Relaxed structures: Fddd TiSi2(010) on Fd-3m C(100)

3 cells of TiSi2(010) on 10 of C(100), with [10-1] along [011]; the film is strained by +3.7% and +0.2% in the plane and −0.2% along its normal. The learned potential PET-MAD placed the film on the substrate, for up to three pairs of terminations. DFT then relaxed up to 6 Å on each side of the interface, with the rest of the substrate held and the rest of the film rigid, and the same atoms of each slab alone.

The interface (160 C, 20 H, 36 Si and 18 Ti atoms), relaxed in r2SCAN+rVV10:
234
Lattice="-5.0329 0 0 -2.5165 -12.5823 0 0 0 40.32" pbc="T T F"
H -5.279 -11.323 6.742
H -2.762 -11.323 6.742
H -5.279 -8.806 6.742
H -2.762 -8.806 6.742
H -5.279 -6.29 6.742
H -2.762 -6.29 6.742
H -5.279 -3.773 6.742
H -2.762 -3.773 6.742
H -5.279 -1.257 6.742
H -2.762 -1.257 6.742
H -6.395 -11.327 7.507
H -3.878 -11.327 7.507
H -6.395 -8.81 7.507
H -3.878 -8.81 7.507
H -3.878 -6.294 7.507
H -1.362 -6.294 7.507
H -3.878 -3.777 7.507
H -1.362 -3.777 7.507
H -3.878 -1.261 7.507
H -1.362 -1.261 7.507
C -4.884 -11.323 7.759
C -2.368 -11.323 7.759
C -4.884 -8.807 7.759
C -2.368 -8.807 7.759
C -4.884 -6.29 7.759
C -2.368 -6.29 7.759
C -4.884 -3.774 7.759
C -2.368 -3.774 7.759
C -4.884 -1.257 7.759
C -2.368 -1.257 7.759
C -5.038 -10.065 8.594
C -2.522 -10.065 8.594
C -5.038 -7.549 8.594
C -2.522 -7.549 8.594
C -5.038 -5.032 8.594
C -2.522 -5.032 8.594
C -5.038 -2.516 8.594
C -2.522 -2.516 8.594
C -2.522 0.001 8.594
C -0.005 0.001 8.594
C -6.293 -10.065 9.493
C -3.776 -10.065 9.493
C -6.293 -7.549 9.493
C -3.776 -7.549 9.493
C -3.776 -5.032 9.493
C -1.26 -5.032 9.493
C -3.776 -2.516 9.493
C -1.26 -2.516 9.493
C -3.776 0 9.493
C -1.26 0 9.493
C -6.291 -11.324 10.376
C -3.774 -11.324 10.376
C -6.291 -8.808 10.376
C -3.774 -8.808 10.376
C -3.774 -6.291 10.376
C -1.258 -6.291 10.376
C -3.774 -3.775 10.376
C -1.258 -3.775 10.376
C -3.774 -1.258 10.376
C -1.258 -1.258 10.376
C -5.033 -11.324 11.264
C -2.517 -11.324 11.264
C -5.033 -8.808 11.264
C -2.517 -8.808 11.264
C -5.033 -6.292 11.264
C -2.517 -6.292 11.264
C -5.033 -3.775 11.264
C -2.517 -3.775 11.264
C -5.033 -1.259 11.264
C -2.517 -1.259 11.264
C -5.033 -10.066 12.15
C -2.517 -10.066 12.15
C -5.033 -7.549 12.15
C -2.517 -7.549 12.15
C -5.033 -5.033 12.15
C -2.517 -5.033 12.15
C -5.033 -2.517 12.15
C -2.517 -2.517 12.15
C -2.516 0 12.15
C 0 0 12.15
C -6.291 -10.066 13.04
C -3.775 -10.066 13.04
C -6.291 -7.549 13.04
C -3.775 -7.549 13.04
C -3.775 -5.033 13.04
C -1.258 -5.033 13.04
C -3.775 -2.517 13.04
C -1.258 -2.517 13.04
C -3.775 0 13.04
C -1.258 0 13.04
C -6.291 -11.324 13.93
C -3.775 -11.324 13.93
C -6.291 -8.808 13.93
C -3.775 -8.808 13.93
C -3.775 -6.291 13.93
C -1.258 -6.291 13.93
C -3.775 -3.775 13.93
C -1.258 -3.775 13.93
C -3.775 -1.258 13.93
C -1.258 -1.258 13.93
C -5.033 -11.324 14.819
C -2.517 -11.324 14.819
C -5.033 -8.808 14.819
C -2.517 -8.808 14.819
C -5.033 -6.291 14.819
C -2.517 -6.291 14.819
C -5.033 -3.775 14.819
C -2.517 -3.775 14.819
C -5.033 -1.258 14.819
C -2.517 -1.258 14.819
C -5.033 -10.066 15.709
C -2.517 -10.066 15.709
C -5.033 -7.549 15.709
C -2.517 -7.549 15.709
C -5.033 -5.033 15.709
C -2.517 -5.033 15.709
C -5.033 -2.517 15.709
C -2.517 -2.517 15.709
C -2.516 0 15.709
C 0 0 15.709
C -6.291 -10.066 16.599
C -3.775 -10.066 16.599
C -6.291 -7.549 16.599
C -3.775 -7.549 16.599
C -3.775 -5.033 16.599
C -1.258 -5.033 16.599
C -3.775 -2.517 16.599
C -1.258 -2.517 16.599
C -3.775 0 16.599
C -1.258 0 16.599
C -6.29 -11.32 17.488
C -3.768 -11.318 17.486
C -6.291 -8.807 17.494
C -3.778 -8.811 17.49
C -6.285 -6.29 17.495
C -3.782 -6.292 17.49
C -3.788 -3.774 17.486
C -1.254 -3.778 17.491
C -3.781 -1.261 17.48
C -1.248 -1.26 17.476
C -2.524 -6.302 18.345
C -2.528 -3.78 18.331
C -2.509 -1.258 18.314
C -5.027 -11.299 18.357
C -2.512 -11.345 18.396
C -5.032 -8.78 18.4
C -2.521 -8.837 18.373
C -5.028 -6.276 18.432
C -5.033 -3.775 18.433
C -5.034 -1.266 18.414
C -2.524 -7.575 19.207
C -2.53 -5.036 19.192
C -2.521 -2.511 19.168
C -2.497 0.001 19.156
C -2.516 -10.126 19.295
C -5.037 -10.009 19.274
C -5.033 -7.526 19.341
C -5.04 -2.513 19.349
C -5.023 -0.012 19.325
C -5.033 -5.027 19.374
C -3.664 -0.005 20.108
C -6.291 -10.066 20.224
C -3.779 -10.068 20.182
C -3.694 -7.551 20.205
C -6.372 -7.549 20.158
C -3.69 -5.019 20.228
C -1.35 -5.036 20.154
C -3.698 -2.51 20.155
C -1.357 -2.517 20.162
C -1.33 -0.003 20.153
C -5.873 -11.361 20.997
C -4.128 -11.342 20.968
C -6.542 -8.788 21.049
C -3.539 -8.816 21.044
C -1.643 -6.281 20.957
C -1.699 -3.785 20.955
C -3.368 -3.74 21.012
C -3.356 -1.23 20.963
C -1.704 -1.249 20.974
C -3.304 -6.294 21.053
Si -5.06 -8.646 22.41
Si -6.551 -12.421 22.503
Si -1.54 -3.748 22.816
Si -1.222 -1.43 22.814
Ti -3.904 -2.591 22.859
Ti -4.145 -10.958 23.029
Ti -1.586 -6.691 22.986
Si -4.054 -6.375 22.953
Si -6.731 -10.624 23.968
Si -2.883 -8.588 24.279
Si -5.156 -4.753 24.312
Si -2.688 -0.541 24.368
Ti -2.711 -4.696 24.902
Ti -0.185 -0.365 24.904
Ti -5.341 -8.835 24.989
Si -3.976 -2.555 25.615
Si -1.435 -6.714 25.705
Si -3.983 -10.883 25.75
Si -3.992 -6.734 26.232
Si -1.465 -2.55 26.194
Si -6.499 -10.938 26.315
Ti -2.73 -8.811 27
Ti -5.234 -4.628 26.963
Ti -2.692 -0.447 26.978
Si -5.228 -8.828 27.698
Si -2.712 -4.634 27.698
Si -0.195 -0.44 27.698
Si -3.971 -10.926 28.358
Si -1.455 -6.732 28.358
Si -3.971 -2.538 28.358
Ti -6.489 -10.925 29.029
Ti -3.972 -6.731 29.029
Ti -1.456 -2.536 29.029
Si -2.712 -8.829 29.767
Si -5.229 -4.635 29.767
Si -2.712 -0.441 29.767
Si -5.212 -8.819 30.286
Si -2.695 -4.625 30.286
Si -0.179 -0.431 30.286
Ti -3.981 -10.93 31.091
Ti -1.464 -6.736 31.091
Ti -3.981 -2.542 31.091
Si -6.492 -10.935 31.886
Si -3.976 -6.741 31.886
Si -1.459 -2.547 31.886
Si -2.693 -8.748 32.262
Si -5.209 -4.554 32.262
Si -2.693 -0.36 32.262
Ti -5.186 -8.863 33.013
Ti -2.67 -4.668 33.013
Ti -0.153 -0.474 33.013
Si -3.256 -10.601 33.65
Si -5.773 -6.407 33.65
Si -3.256 -2.213 33.65

The strained slab of Fddd TiSi2(010) alone (36 Si and 18 Ti atoms), relaxed in r2SCAN+rVV10:
54
Lattice="-5.0329 0 0 -2.5165 -12.5823 0 0 0 25.6" pbc="T T F"
Si -4.674 -8.644 7.143
Si -2.158 -4.45 7.143
Si -4.675 -0.256 7.143
Ti -3.826 -10.948 7.779
Ti -6.343 -6.754 7.779
Ti -3.826 -2.559 7.779
Si -6.35 -10.794 8.332
Si -3.833 -6.6 8.332
Si -1.317 -2.406 8.332
Si -2.684 -8.801 8.886
Si -5.201 -4.607 8.886
Si -2.684 -0.413 8.886
Ti -5.187 -8.787 9.738
Ti -2.671 -4.593 9.738
Ti -0.154 -0.398 9.738
Si -3.881 -10.859 10.488
Si -1.365 -6.665 10.488
Si -3.881 -2.471 10.488
Si -6.42 -10.872 10.977
Si -3.903 -6.678 10.977
Si -1.387 -2.484 10.977
Ti -2.65 -8.776 11.729
Ti -5.167 -4.582 11.729
Ti -2.65 -0.388 11.729
Si -5.165 -8.78 12.473
Si -2.648 -4.585 12.473
Si -0.132 -0.391 12.473
Si -3.908 -10.877 13.133
Si -1.391 -6.683 13.133
Si -3.908 -2.489 13.133
Ti -6.425 -10.876 13.804
Ti -3.909 -6.682 13.804
Ti -1.392 -2.487 13.804
Si -2.649 -8.78 14.542
Si -5.165 -4.586 14.542
Si -2.649 -0.392 14.542
Si -5.149 -8.77 15.061
Si -2.632 -4.576 15.061
Si -0.116 -0.382 15.061
Ti -3.917 -10.881 15.866
Ti -1.401 -6.687 15.866
Ti -3.917 -2.493 15.866
Si -6.429 -10.886 16.66
Si -3.912 -6.692 16.66
Si -1.396 -2.498 16.66
Si -2.629 -8.699 17.037
Si -5.146 -4.505 17.037
Si -2.629 -0.311 17.037
Ti -5.123 -8.814 17.788
Ti -2.607 -4.62 17.788
Ti -0.09 -0.425 17.788
Si -3.193 -10.552 18.425
Si -5.709 -6.358 18.425
Si -3.193 -2.164 18.425
